Relaxed point defects in Mg2Al2Se3S2 (P-3m1)

Each is one defect in a periodic cell, named by the atoms that it adds and removes. Nearby atoms may have rearranged, and its site needn't be the most stable one. Unless it was free, the lattice is the bulk crystal's, which may come from another functional.

One Se vacancy (Al14Mg14S14Se20, charge +1, atomic moments summing to 0.2 μB), relaxed in r2SCAN+rVV10:
62
Lattice="7.6287 6.6066 0 -1.9072 9.91 0 0 0 15.6836" pbc="T T T"
Se 1.877 3.266 0.005
Se -0.028 6.645 0.004
Se 1.879 9.926 -0.001
Mg 1.905 5.505 1.602
Mg 3.841 8.812 1.606
Mg 1.903 12.095 1.609
Mg 5.708 12.127 1.61
Mg 0.007 2.304 1.675
Mg 5.642 5.461 1.67
Mg 0.084 8.76 1.674
S 3.777 4.368 2.92
S -0.009 4.461 2.928
S 1.965 7.691 2.92
S 5.769 7.692 2.861
S -0.035 10.985 2.866
S 3.818 11.011 2.897
S 5.719 14.354 2.868
Al 5.736 7.703 5.042
Al 0.001 11 5.046
Al 5.726 14.319 5.046
Al 0.007 4.418 5.103
Al 3.808 4.393 5.095
Al 1.933 7.7 5.096
Al 3.82 11.006 5.071
Se 0.004 2.196 6.125
Se 5.723 5.507 6.122
Se 0.002 8.804 6.124
Se 3.838 8.808 6.145
Se 1.901 12.096 6.14
Se 5.711 12.125 6.143
Se 1.91 5.508 6.184
Se 0.012 4.393 9.535
Se 3.824 4.422 9.539
Se 1.885 7.71 9.537
Se 3.812 11.011 9.495
Se 5.722 7.714 9.556
Se -0.001 11.011 9.557
Se 5.719 14.321 9.554
Al -0.003 2.199 10.634
Al 1.903 5.51 10.607
Al 5.723 5.518 10.634
Al -0.015 8.815 10.638
Al 3.792 8.819 10.583
Al 1.914 12.124 10.584
Al 5.717 12.1 10.575
S 0.004 2.164 12.812
S 1.905 5.508 12.781
S 5.759 5.533 12.813
S -0.046 8.826 12.819
S 3.758 8.827 12.759
S 5.731 12.057 12.75
S 1.946 12.151 12.759
Mg 5.638 7.758 14.006
Mg 0.082 11.057 14.01
Mg 5.716 14.213 14.004
Mg 0.015 4.391 14.069
Mg 3.82 4.424 14.07
Mg 1.882 7.706 14.073
Mg 3.818 11.012 14.077
Se 3.844 6.592 15.681
Se 5.752 9.873 15.675
Se 3.846 13.252 15.674

One Se vacancy (Al14Mg14S14Se20, charge -2), loosely relaxed in r2SCAN+rVV10:
62
Lattice="7.6287 6.6066 0 -1.9072 9.91 0 0 0 15.6836" pbc="T T T"
Se 0.005 6.571 0.002
Mg 0.03 2.164 1.639
Mg 1.893 5.434 1.712
Mg 5.732 5.484 1.665
Mg 0.009 8.774 1.664
Mg 3.826 8.779 1.661
Mg 5.758 12.044 1.725
Mg 1.929 12.1 1.655
S 0.011 4.289 2.94
S 3.84 4.399 2.938
S 1.896 7.662 2.917
S 5.722 7.687 2.869
S 0.066 10.974 2.853
S 3.817 10.98 2.93
S 5.72 14.288 2.919
Al -0.095 11.47 5.037
Al -0.032 3.54 5.087
Al 3.813 4.578 5.14
Al 1.738 7.711 5.114
Al 5.751 8.204 5.056
Al 3.844 11.091 5.136
Al 5.678 14.378 5.128
Se 1.75 5.438 6.076
Se 5.74 5.79 6.075
Se -0.092 9.011 6.076
Se 5.773 12.131 6.103
Se 3.611 8.873 6.151
Se 2.006 12.272 6.159
Se 0.006 4.388 9.506
Se 3.823 4.407 9.512
Se 1.91 7.701 9.505
Se 5.735 7.708 9.511
Se 0.003 11.013 9.519
Se 3.819 11.005 9.508
Se 5.728 14.309 9.507
Al 0 2.202 10.608
Al 1.907 5.503 10.588
Al 5.728 5.503 10.592
Al 0.001 8.802 10.592
Al 3.813 8.806 10.587
Al 1.914 12.115 10.59
Al 5.722 12.107 10.585
S 1.914 5.489 12.748
S 3.822 8.786 12.745
S 5.735 12.101 12.746
S 0.014 2.182 12.764
S 5.735 5.49 12.753
S 0.01 8.788 12.754
S 1.922 12.096 12.75
Mg 0.01 4.385 14.111
Mg 3.83 4.387 14.106
Mg 1.918 7.682 14.112
Mg 5.724 7.689 14.116
Mg 0.02 10.989 14.112
Mg 3.83 10.989 14.1
Mg 5.733 14.288 14.116
Se 1.935 3.289 15.64
Se 5.72 9.895 15.643
Se 3.814 6.58 15.666
Se -1.895 9.881 15.655
Se 1.931 9.879 15.653
Se 3.828 13.186 15.676

One Se vacancy (Al14Mg14S14Se20, charge -1, atomic moments summing to 0.4 μB), loosely relaxed in r2SCAN+rVV10:
62
Lattice="7.6287 6.6066 0 -1.9072 9.91 0 0 0 15.6836" pbc="T T T"
Se 0.001 6.582 0.005
Se 3.814 6.595 -0.001
Se 3.821 13.2 0
Mg 0.012 2.192 1.594
Mg 5.738 5.496 1.635
Mg 0 8.785 1.637
Mg 3.82 8.798 1.637
Mg 1.914 12.115 1.635
Mg 1.904 5.469 1.665
Mg 5.733 12.065 1.668
S 0.006 4.329 2.921
S 3.842 4.417 2.927
S 1.899 7.684 2.916
S 5.735 7.711 2.886
S 0.021 11.001 2.885
S 3.8 10.994 2.925
S 5.724 14.286 2.915
Al -0.067 3.796 5.08
Al 3.831 4.537 5.113
Al 1.8 7.688 5.097
Al 5.843 8.069 5.055
Al 3.808 11.047 5.113
Al -0.104 11.322 5.059
Al 5.728 14.331 5.102
Se 1.781 5.413 6.096
Se 5.781 5.712 6.087
Se 3.725 8.816 6.134
Se -0.052 8.951 6.11
Se 5.764 12.069 6.11
Se 1.958 12.233 6.159
Se 0.003 4.389 9.522
Se 3.823 4.405 9.523
Se 1.908 7.699 9.518
Se 5.733 7.712 9.528
Se -0.003 11.01 9.527
Se 3.815 11.006 9.519
Se 5.727 14.307 9.517
Al 0 2.202 10.621
Al 1.906 5.501 10.6
Al 5.726 5.504 10.601
Al -0.002 8.802 10.602
Al 3.808 8.807 10.6
Al 1.907 12.112 10.599
Al 5.718 12.107 10.597
S 0.004 2.192 12.779
S 1.91 5.499 12.762
S 5.728 5.498 12.763
S 0.003 8.797 12.764
S 3.812 8.797 12.761
S 1.913 12.105 12.761
S 5.725 12.104 12.758
Mg 0.003 4.399 14.097
Mg 3.823 4.398 14.096
Mg 1.909 7.694 14.105
Mg 5.716 7.697 14.103
Mg 0.011 11 14.099
Mg 3.816 11.001 14.092
Mg 5.727 14.298 14.1
Se 1.925 3.3 15.661
Se -1.898 9.892 15.667
Se 1.911 9.896 15.679
Se 5.714 9.906 15.654

One Se vacancy (Al32Mg32S32Se47, charge +2), relaxed in r2SCAN+rVV10:
143
Lattice="15.2574 0 0 7.6287 13.2133 0 0 0 15.6836" pbc="T T T"
Se 3.716 0.001 -0.001
Se 7.631 -0.001 0
Se 1.859 3.215 0
Se 13.403 3.214 -0.001
Se 3.817 6.606 0
Se 11.445 6.606 -0.001
Se 15.259 6.596 0.013
Se 13.344 9.914 0.014
Se 17.176 9.914 0.013
Se 5.775 9.997 -0.001
Se 9.488 9.999 0
Se 19.174 13.211 0
Mg 3.827 2.205 1.597
Mg 7.633 2.204 1.608
Mg 11.438 2.208 1.596
Mg 5.726 5.502 1.607
Mg 9.536 5.505 1.607
Mg 13.341 5.541 1.613
Mg 17.178 5.534 1.609
Mg 7.629 8.798 1.596
Mg 11.465 8.784 1.609
Mg 15.26 8.809 1.627
Mg 19.05 8.781 1.613
Mg 13.389 12.104 1.613
Mg 17.136 12.108 1.608
Mg 15.261 2.431 1.776
Mg 9.737 11.996 1.777
Mg 20.783 11.998 1.777
S 1.862 1.072 2.849
S 13.402 1.074 2.848
S 7.631 11.067 2.848
S 5.715 1.09 2.9
S 9.551 1.091 2.9
S 3.802 4.398 2.9
S 7.632 4.404 2.894
S 11.461 4.401 2.899
S 5.72 7.721 2.9
S 9.541 7.724 2.899
S 13.354 7.712 2.931
S 17.164 7.706 2.931
S 15.264 11.008 2.931
S 15.259 4.535 2.98
S 11.56 10.946 2.98
S 18.962 10.944 2.979
Al 1.9 1.094 5.036
Al 13.362 1.094 5.036
Al 7.63 11.02 5.035
Al 5.726 1.092 5.069
Al 9.537 1.093 5.069
Al 3.81 4.406 5.069
Al 7.63 4.402 5.061
Al 11.45 4.408 5.068
Al 15.26 4.429 5.149
Al 5.716 7.708 5.069
Al 9.544 7.708 5.068
Al 13.355 7.708 5.097
Al 17.163 7.708 5.097
Al 11.468 10.995 5.149
Al 15.26 11.006 5.097
Al 19.051 10.996 5.149
Se 3.801 2.19 6.114
Se 7.631 2.202 6.133
Se 11.462 2.192 6.112
Se 15.259 2.188 6.128
Se 5.724 5.502 6.132
Se 9.535 5.503 6.132
Se 7.63 8.826 6.112
Se 9.527 12.116 6.127
Se 20.991 12.116 6.128
Se 13.335 5.509 6.184
Se 17.184 5.509 6.183
Se 11.441 8.788 6.184
Se 15.259 8.807 6.175
Se 19.077 8.788 6.183
Se 13.366 12.122 6.184
Se 17.153 12.123 6.183
Se 5.738 1.09 9.499
Se 9.524 1.09 9.499
Se 3.813 4.424 9.5
Se 7.632 4.405 9.508
Se 11.45 4.424 9.499
Se 5.707 7.703 9.5
Se 9.556 7.703 9.498
Se 1.9 1.096 9.556
Se 13.363 1.096 9.555
Se 15.26 4.387 9.57
Se 13.355 7.71 9.551
Se 17.166 7.71 9.55
Se 7.631 11.024 9.554
Se 11.429 11.021 9.571
Se 15.259 11.01 9.55
Se 19.09 11.023 9.568
Al 3.84 2.217 10.534
Al 11.423 2.217 10.533
Al 7.631 8.784 10.534
Al 7.63 2.207 10.586
Al 15.26 2.193 10.647
Al 5.727 5.505 10.586
Al 9.535 5.505 10.585
Al 13.346 5.504 10.614
Al 17.174 5.505 10.614
Al 11.44 8.804 10.614
Al 15.26 8.81 10.622
Al 19.08 8.807 10.614
Al 9.529 12.118 10.648
Al 13.353 12.12 10.614
Al 17.165 12.12 10.614
Al 20.99 12.118 10.647
S 3.928 2.268 12.704
S 11.33 2.266 12.703
S 7.631 8.677 12.703
S 15.259 2.145 12.835
S 7.626 2.204 12.752
S 5.726 5.505 12.752
S 9.536 5.5 12.752
S 13.349 5.489 12.783
S 17.17 5.491 12.783
S 11.429 8.811 12.783
S 15.259 8.808 12.789
S 19.088 8.814 12.783
S 9.488 12.139 12.835
S 13.339 12.121 12.783
S 17.175 12.122 12.783
S 21.028 12.14 12.834
Mg 2.107 1.214 13.906
Mg 13.153 1.216 13.906
Mg 7.629 10.781 13.906
Mg 5.753 1.104 14.075
Mg 9.501 1.108 14.07
Mg 3.839 4.431 14.07
Mg 7.63 4.403 14.056
Mg 11.425 4.428 14.074
Mg 15.261 4.414 14.086
Mg 5.712 7.678 14.074
Mg 9.549 7.671 14.069
Mg 13.355 7.707 14.075
Mg 17.165 7.71 14.075
Mg 11.453 11.004 14.086
Mg 15.257 11.008 14.075
Mg 19.063 11.007 14.085
Se 5.714 3.298 15.67
Se 9.546 3.298 15.669
Se 7.632 6.615 15.67

One Se vacancy (Al32Mg32S32Se47), relaxed in r2SCAN+rVV10:
143
Lattice="15.2574 0 0 7.6287 13.2133 0 0 0 15.6836" pbc="T T T"
Se 7.627 -0.001 0.001
Se 5.718 3.3 0.002
Se 9.534 3.301 0.001
Se 13.358 3.286 0
Se 17.152 3.287 0.002
Se 3.813 6.606 0
Se 7.631 6.609 0.001
Se 11.441 6.606 0
Se 15.252 6.603 0
Se 5.731 9.925 -0.001
Se 9.525 9.926 0.001
Se 13.349 9.91 -0.001
Se 11.416 13.211 0.004
Mg 21.023 12.136 1.542
Mg 3.813 2.204 1.607
Mg 7.627 2.201 1.605
Mg 11.441 2.201 1.6
Mg 15.258 2.165 1.554
Mg 5.721 5.505 1.603
Mg 9.536 5.504 1.603
Mg 13.352 5.505 1.608
Mg 17.157 5.508 1.608
Mg 7.63 8.807 1.606
Mg 11.446 8.816 1.607
Mg 15.256 8.808 1.6
Mg 19.067 8.814 1.607
Mg 9.5 12.133 1.554
Mg 13.344 12.107 1.609
Mg 17.17 12.107 1.605
S 1.887 1.088 2.874
S 5.717 1.1 2.911
S 9.539 1.1 2.907
S 13.371 1.09 2.868
S 3.811 4.407 2.912
S 7.628 4.404 2.912
S 11.444 4.401 2.908
S 15.256 4.386 2.897
S 5.72 7.711 2.909
S 9.538 7.71 2.908
S 13.351 7.71 2.912
S 17.162 7.712 2.913
S 7.632 11.035 2.87
S 11.422 11.024 2.901
S 15.258 11.01 2.91
S 19.096 11.024 2.892
Al 1.896 1.097 5.043
Al 13.364 1.094 5.038
Al 7.63 11.024 5.04
Al 5.719 1.103 5.076
Al 9.536 1.097 5.072
Al 3.812 4.4 5.077
Al 7.629 4.403 5.077
Al 11.443 4.404 5.072
Al 15.255 4.4 5.06
Al 5.726 7.711 5.074
Al 9.533 7.709 5.073
Al 13.35 7.707 5.076
Al 17.16 7.708 5.077
Al 11.438 11.014 5.063
Al 15.257 11.01 5.073
Al 19.076 11.014 5.053
Se 3.808 2.197 6.142
Se 11.45 2.195 6.129
Se 15.256 2.196 6.133
Se 5.721 5.507 6.147
Se 13.354 5.502 6.148
Se 17.159 5.502 6.146
Se 7.63 8.818 6.141
Se 11.442 8.812 6.144
Se 19.071 8.813 6.139
Se 9.529 12.116 6.132
Se 13.348 12.11 6.145
Se 17.169 12.105 6.144
Se 20.985 12.113 6.128
Se 7.63 2.199 6.152
Se 9.536 5.506 6.15
Se 15.255 8.809 6.155
Se 5.714 1.107 9.54
Se 9.535 1.102 9.539
Se 3.812 4.398 9.545
Se 7.629 4.402 9.529
Se 11.442 4.4 9.54
Se 15.254 4.393 9.543
Se 5.724 7.709 9.538
Se 9.529 7.71 9.536
Se 13.347 7.705 9.534
Se 17.163 7.705 9.538
Se 15.254 11.013 9.533
Se 19.075 11.015 9.542
Se 1.898 1.098 9.556
Se 13.354 1.095 9.552
Se 7.627 11.015 9.551
Se 11.433 11.017 9.556
Al 3.807 2.198 10.631
Al 7.626 2.202 10.611
Al 11.445 2.197 10.621
Al 15.253 2.188 10.644
Al 5.723 5.504 10.608
Al 9.534 5.505 10.609
Al 13.351 5.502 10.611
Al 17.158 5.501 10.61
Al 7.628 8.812 10.624
Al 11.44 8.808 10.612
Al 15.254 8.809 10.607
Al 19.071 8.811 10.608
Al 9.519 12.118 10.646
Al 13.347 12.115 10.613
Al 17.164 12.109 10.609
Al 20.988 12.115 10.64
S 3.786 2.187 12.793
S 7.625 2.202 12.775
S 11.46 2.188 12.783
S 15.251 2.177 12.815
S 5.721 5.5 12.771
S 9.532 5.501 12.772
S 13.345 5.501 12.776
S 17.163 5.501 12.776
S 7.627 8.825 12.787
S 11.439 8.811 12.776
S 15.255 8.808 12.772
S 19.072 8.805 12.773
S 9.512 12.121 12.816
S 13.344 12.112 12.777
S 17.166 12.112 12.774
S 20.996 12.124 12.81
Mg 1.859 1.074 14.143
Mg 5.713 1.105 14.079
Mg 9.538 1.104 14.076
Mg 13.383 1.079 14.13
Mg 3.816 4.397 14.078
Mg 7.627 4.403 14.084
Mg 11.437 4.396 14.077
Mg 15.254 4.404 14.078
Mg 5.726 7.703 14.076
Mg 9.531 7.707 14.076
Mg 13.347 7.708 14.081
Mg 17.162 7.706 14.081
Mg 7.625 11.047 14.13
Mg 11.442 11.01 14.084
Mg 15.255 11.011 14.08
Mg 19.07 11.007 14.077
Se 11.467 0.001 15.68
Se 17.164 9.912 15.682

Sc in place of one Mg atom (Al14Mg13S14ScSe21, charge -1), loosely relaxed in r2SCAN+rVV10:
63
Lattice="7.6287 6.6066 0 -1.9072 9.91 0 0 0 15.6836" pbc="T T T"
Sc -0.019 2.215 1.562
Mg 3.821 8.818 1.635
Mg 5.703 12.107 1.632
Mg 1.928 5.534 1.66
Mg 5.711 5.468 1.66
Mg 0.017 8.788 1.664
Mg 1.931 12.108 1.672
S -0.007 4.396 2.885
S 3.806 4.401 2.875
S 1.923 7.714 2.91
S 5.738 7.706 2.886
S -0.013 11.02 2.922
S 3.827 10.996 2.877
S 5.725 14.304 2.902
Al 4.337 10.718 5.024
Al -0.523 4.096 5.056
Al 3.787 4.416 5.095
Al 1.829 7.57 5.11
Al 5.708 8.288 5.069
Al 0.147 11.043 5.143
Al 5.614 14.435 5.102
Se 1.745 5.364 6.018
Se 5.634 5.704 6.009
Se 2.085 12.099 6.018
Se -0.02 8.805 6.118
Se 0.194 2.113 6.308
Se 3.583 8.741 6.278
Se 5.709 12.33 6.275
Se 0.014 4.4 9.514
Se 3.821 4.408 9.488
Se 1.903 7.698 9.517
Se 5.725 7.706 9.513
Se 0.018 10.999 9.52
Se 3.818 11.006 9.504
Se 5.733 14.317 9.51
Al 0.006 2.196 10.58
Al 1.916 5.501 10.585
Al 5.723 5.503 10.57
Al 0.001 8.804 10.597
Al 3.809 8.808 10.579
Al 1.914 12.122 10.57
Al 5.722 12.11 10.568
S 0.009 2.197 12.748
S 5.75 5.503 12.741
S 3.805 8.813 12.746
S 1.899 12.134 12.74
S 5.719 12.095 12.737
S 1.926 5.509 12.754
S 0.003 8.797 12.765
Mg 0.015 4.42 14.036
Mg 5.711 7.697 14.032
Mg 0.018 10.998 14.05
Mg 3.782 11.023 14.047
Mg 3.848 4.428 14.061
Mg 1.912 7.708 14.094
Mg 5.734 14.276 14.063
Se 5.732 9.899 15.609
Se 3.819 13.212 15.635
Se 1.918 3.296 15.653
Se 0.006 6.593 15.668
Se 3.829 6.615 15.654
Se -1.899 9.903 15.661
Se 1.905 9.915 15.665

Sc in place of one Mg atom (Al14Mg13S14ScSe21, atomic moments summing to 0.3 μB), loosely relaxed in r2SCAN+rVV10:
63
Lattice="7.6287 6.6066 0 -1.9072 9.91 0 0 0 15.6836" pbc="T T T"
Sc -0.005 2.2 1.546
Mg 1.921 5.524 1.622
Mg 5.711 5.471 1.625
Mg 0.023 8.78 1.629
Mg 3.806 8.799 1.622
Mg 1.943 12.098 1.631
Mg 5.71 12.124 1.625
S -0.006 4.39 2.899
S 3.805 4.393 2.883
S 1.911 7.697 2.919
S 5.734 7.7 2.891
S 0.012 11.003 2.927
S 3.833 10.987 2.889
S 5.726 14.317 2.906
Al -0.228 4.254 5.095
Al 3.81 4.427 5.069
Al 1.846 7.634 5.101
Al 5.722 8.049 5.083
Al 4.022 10.884 5.071
Al 0.09 11.023 5.129
Al 5.655 14.398 5.09
Se 5.664 5.669 6.046
Se 1.804 5.415 6.064
Se -0.022 8.805 6.135
Se 2.036 12.107 6.061
Se 3.667 8.765 6.231
Se 5.705 12.223 6.203
Se 0.134 2.151 6.265
Se 0.004 4.404 9.518
Se 3.816 4.407 9.502
Se 1.903 7.7 9.52
Se 5.722 7.714 9.517
Se 0.003 11.004 9.523
Se 3.813 11.01 9.507
Se 5.724 14.316 9.511
Al -0.001 2.204 10.589
Al 1.908 5.503 10.59
Al 5.718 5.508 10.575
Al -0.004 8.805 10.594
Al 3.805 8.813 10.584
Al 1.905 12.119 10.576
Al 5.715 12.112 10.575
S 5.749 5.506 12.746
S 1.898 12.133 12.747
S 5.714 12.092 12.744
S 0.006 2.198 12.759
S 1.924 5.508 12.761
S 0.002 8.793 12.764
S 3.803 8.816 12.753
Mg 0.009 4.419 14.026
Mg 3.85 4.426 14.047
Mg 5.706 7.701 14.025
Mg 0.019 10.995 14.032
Mg 3.783 11.023 14.038
Mg 5.732 14.273 14.044
Mg 1.912 7.706 14.081
Se 5.732 9.9 15.644
Se 3.825 13.21 15.646
Se 1.915 3.291 15.664
Se 0.002 6.586 15.673
Se 3.831 6.61 15.664
Se -1.897 9.9 15.669
Se 1.908 9.914 15.674

Sc in place of one Mg atom (Al32Mg31S32ScSe48, charge +1), loosely relaxed in r2SCAN+rVV10:
144
Lattice="15.2574 0 0 7.6287 13.2133 0 0 0 15.6836" pbc="T T T"
Se 3.799 0.009 0.003
Se 11.457 0.008 0.003
Se 15.256 0.01 0.006
Se 13.358 3.297 0.005
Se 17.156 3.298 0.007
Se 15.258 6.589 0.004
Sc 15.258 2.204 1.515
Mg 3.862 2.197 1.604
Mg 7.629 2.2 1.597
Mg 11.398 2.197 1.604
Mg 5.727 5.509 1.598
Mg 9.531 5.509 1.598
Mg 13.332 5.55 1.604
Mg 17.183 5.548 1.604
Mg 7.628 8.804 1.599
Mg 11.445 8.811 1.597
Mg 15.257 8.821 1.598
Mg 19.07 8.81 1.597
Mg 9.563 12.076 1.604
Mg 13.36 12.107 1.598
Mg 17.154 12.106 1.598
Mg 20.95 12.075 1.604
S 1.907 1.103 2.908
S 5.727 1.092 2.914
S 9.532 1.092 2.914
S 13.352 1.102 2.907
S 3.804 4.399 2.899
S 7.629 4.399 2.904
S 11.454 4.399 2.898
S 15.258 4.405 2.908
S 5.716 7.711 2.905
S 9.541 7.711 2.905
S 13.356 7.718 2.914
S 17.159 7.717 2.914
S 7.628 11.025 2.899
S 11.453 11.012 2.914
S 15.257 11.012 2.918
S 19.061 11.012 2.914
Al 1.903 1.101 5.093
Al 5.723 1.096 5.08
Al 9.533 1.096 5.079
Al 13.352 1.101 5.093
Al 3.812 4.402 5.066
Al 7.628 4.401 5.069
Al 11.444 4.403 5.066
Al 15.257 4.401 5.094
Al 5.718 7.708 5.07
Al 9.537 7.709 5.07
Al 13.353 7.712 5.08
Al 17.161 7.711 5.079
Al 7.628 11.013 5.066
Al 11.447 11.011 5.079
Al 15.256 11.01 5.081
Al 19.066 11.011 5.079
Se 3.809 2.2 6.149
Se 11.447 2.201 6.149
Se 5.716 5.501 6.141
Se 9.54 5.502 6.141
Se 13.352 5.502 6.149
Se 17.162 5.501 6.15
Se 7.628 8.814 6.141
Se 7.628 2.2 6.153
Se 15.256 2.201 6.165
Se 11.444 8.809 6.152
Se 15.257 8.808 6.16
Se 19.069 8.809 6.153
Se 9.533 12.115 6.151
Se 13.349 12.111 6.159
Se 17.164 12.111 6.159
Se 20.98 12.115 6.15
Se 1.907 1.103 9.539
Se 5.724 1.102 9.527
Se 9.535 1.102 9.527
Se 13.351 1.103 9.539
Se 3.815 4.406 9.526
Se 7.629 4.404 9.513
Se 11.444 4.406 9.526
Se 15.258 4.406 9.539
Se 5.72 7.71 9.513
Se 9.538 7.71 9.513
Se 13.351 7.712 9.527
Se 17.165 7.712 9.527
Se 7.629 11.013 9.527
Se 11.446 11.011 9.527
Se 15.258 11.013 9.532
Se 19.069 11.011 9.526
Al 3.821 2.205 10.601
Al 7.63 2.207 10.603
Al 11.438 2.206 10.601
Al 15.258 2.204 10.612
Al 5.727 5.51 10.591
Al 9.531 5.51 10.591
Al 13.346 5.512 10.601
Al 17.17 5.511 10.6
Al 7.629 8.804 10.591
Al 11.44 8.808 10.603
Al 15.258 8.81 10.608
Al 19.075 8.808 10.603
Al 9.539 12.107 10.601
Al 13.35 12.114 10.608
Al 17.166 12.114 10.608
Al 20.976 12.107 10.601
S 3.818 2.213 12.771
S 7.628 2.206 12.768
S 11.439 2.214 12.77
S 15.257 2.202 12.785
S 5.735 5.513 12.756
S 9.523 5.514 12.756
S 13.339 5.503 12.771
S 17.176 5.503 12.77
S 7.628 8.794 12.756
S 11.439 8.807 12.768
S 15.257 8.804 12.774
S 19.075 8.807 12.768
S 9.527 12.103 12.771
S 13.346 12.114 12.774
S 17.168 12.115 12.774
S 20.986 12.104 12.77
Mg 1.934 1.085 14.032
Mg 13.322 1.086 14.032
Mg 3.851 4.425 14.049
Mg 11.407 4.426 14.049
Mg 15.258 4.436 14.032
Mg 5.728 1.1 14.074
Mg 9.528 1.101 14.074
Mg 7.629 4.409 14.068
Mg 5.725 7.706 14.068
Mg 9.532 7.707 14.068
Mg 13.347 7.714 14.074
Mg 17.167 7.714 14.074
Mg 7.628 10.97 14.05
Mg 11.447 11.005 14.075
Mg 15.257 11.011 14.074
Mg 19.067 11.005 14.074
Se 7.629 0.002 15.682
Se 5.715 3.307 15.674
Se 9.542 3.307 15.674
Se 3.814 6.6 15.674
Se 7.629 6.607 15.676
Se 11.444 6.6 15.675
Se 5.727 9.914 15.674
Se 9.53 9.914 15.675
Se 13.348 9.91 15.681
Se 17.166 9.909 15.681

Sc in place of one Mg atom (Al14Mg13S14ScSe21, charge +1), relaxed in HSE06:
63
Lattice="7.6287 6.6066 0 -1.9072 9.91 0 0 0 15.6836" pbc="T T T"
Se -0.001 0.003 0.01
Se 1.908 3.299 0.01
Se -0.003 6.596 0.004
Se 3.824 6.61 0.003
Se 1.9 9.924 0.006
Se 5.725 9.906 0.007
Sc 0.001 2.204 1.533
Mg 1.918 5.534 1.601
Mg 5.699 5.478 1.604
Mg 0.021 8.785 1.602
Mg 3.785 8.801 1.601
Mg 1.947 12.104 1.605
Mg 5.709 12.148 1.602
S 0 4.414 2.908
S 3.802 4.395 2.892
S 1.908 7.705 2.911
S 5.715 7.701 2.91
S 0.008 11.009 2.909
S 3.832 10.998 2.893
S 5.724 14.331 2.894
Al 0.007 4.398 5.085
Al 3.814 4.4 5.056
Al 1.913 7.705 5.074
Al 5.731 7.707 5.087
Al 0.006 11.011 5.087
Al 3.824 11.007 5.057
Al 5.726 14.318 5.057
Se 0.003 2.202 6.145
Se 1.907 5.504 6.133
Se 5.715 5.501 6.123
Se -0.001 8.808 6.13
Se 3.816 8.81 6.129
Se 1.914 12.112 6.126
Se 5.723 12.118 6.121
Se 0.003 4.404 9.571
Se 3.817 4.411 9.555
Se 1.905 7.71 9.569
Se 5.72 7.716 9.568
Se -0.005 11.009 9.566
Se 3.806 11.014 9.556
Se 5.723 14.313 9.554
Al -0.005 2.205 10.635
Al 1.907 5.509 10.628
Al 5.722 5.51 10.615
Al -0.01 8.809 10.63
Al 3.805 8.818 10.629
Al 1.897 12.121 10.616
Al 5.711 12.113 10.615
S -0.002 2.207 12.803
S 1.92 5.513 12.794
S 5.751 5.512 12.781
S -0.004 8.798 12.797
S 3.802 8.822 12.795
S 1.888 12.14 12.783
S 5.707 12.088 12.781
Mg 0.004 4.428 14.038
Mg 3.848 4.435 14.047
Mg 5.7 7.703 14.039
Mg 0.013 11 14.039
Mg 3.773 11.03 14.047
Mg 5.729 14.274 14.047
Mg 1.907 7.711 14.085
Se 3.817 13.22 15.667

Sc in place of one Mg atom (Al14Mg13S14ScSe21, atomic moments summing to 0.3 μB), loosely relaxed in HSE06:
63
Lattice="7.6287 6.6066 0 -1.9072 9.91 0 0 0 15.6836" pbc="T T T"
Sc -0.013 2.204 1.525
Mg 1.92 5.525 1.618
Mg 5.712 5.473 1.624
Mg 0.02 8.784 1.627
Mg 3.819 8.799 1.61
Mg 1.939 12.092 1.634
Mg 5.715 12.112 1.615
S -0.003 4.373 2.879
S 3.804 4.392 2.857
S 1.919 7.704 2.893
S 5.75 7.708 2.873
S -0.021 11.019 2.898
S 3.84 10.982 2.871
S 5.725 14.307 2.881
Al 3.813 4.425 5.042
Al 4.024 10.892 5.048
Al -0.225 4.251 5.068
Al 1.845 7.62 5.072
Al 5.725 8.056 5.058
Al 0.102 11.019 5.095
Al 5.652 14.405 5.06
Se 1.812 5.408 6.038
Se 5.663 5.662 6.017
Se 2.027 12.113 6.04
Se -0.018 8.801 6.102
Se 0.144 2.151 6.213
Se 3.664 8.773 6.182
Se 5.715 12.225 6.159
Se 3.814 4.411 9.542
Se 1.904 7.709 9.548
Se 5.718 7.711 9.545
Se 0 11.007 9.549
Se 3.81 11.011 9.54
Se 5.724 14.312 9.541
Se 0.006 4.397 9.551
Al -0.006 2.198 10.616
Al 1.903 5.51 10.611
Al 5.721 5.509 10.6
Al -0.007 8.807 10.617
Al 3.806 8.814 10.609
Al 1.901 12.119 10.601
Al 5.716 12.111 10.6
S 0.004 2.2 12.781
S 1.924 5.505 12.776
S 5.742 5.504 12.766
S -0.001 8.795 12.783
S 3.804 8.817 12.773
S 1.901 12.131 12.766
S 5.715 12.094 12.764
Mg 0.011 4.421 14.04
Mg 5.704 7.699 14.038
Mg 0.019 10.997 14.046
Mg 3.845 4.422 14.063
Mg 1.911 7.704 14.089
Mg 3.785 11.022 14.053
Mg 5.728 14.278 14.059
Se 5.744 9.895 15.637
Se 1.905 3.285 15.679
Se -0.001 6.593 15.676
Se 3.828 6.606 15.667
Se -1.898 9.914 15.679
Se 1.91 9.911 15.678
Se 3.824 13.208 15.659
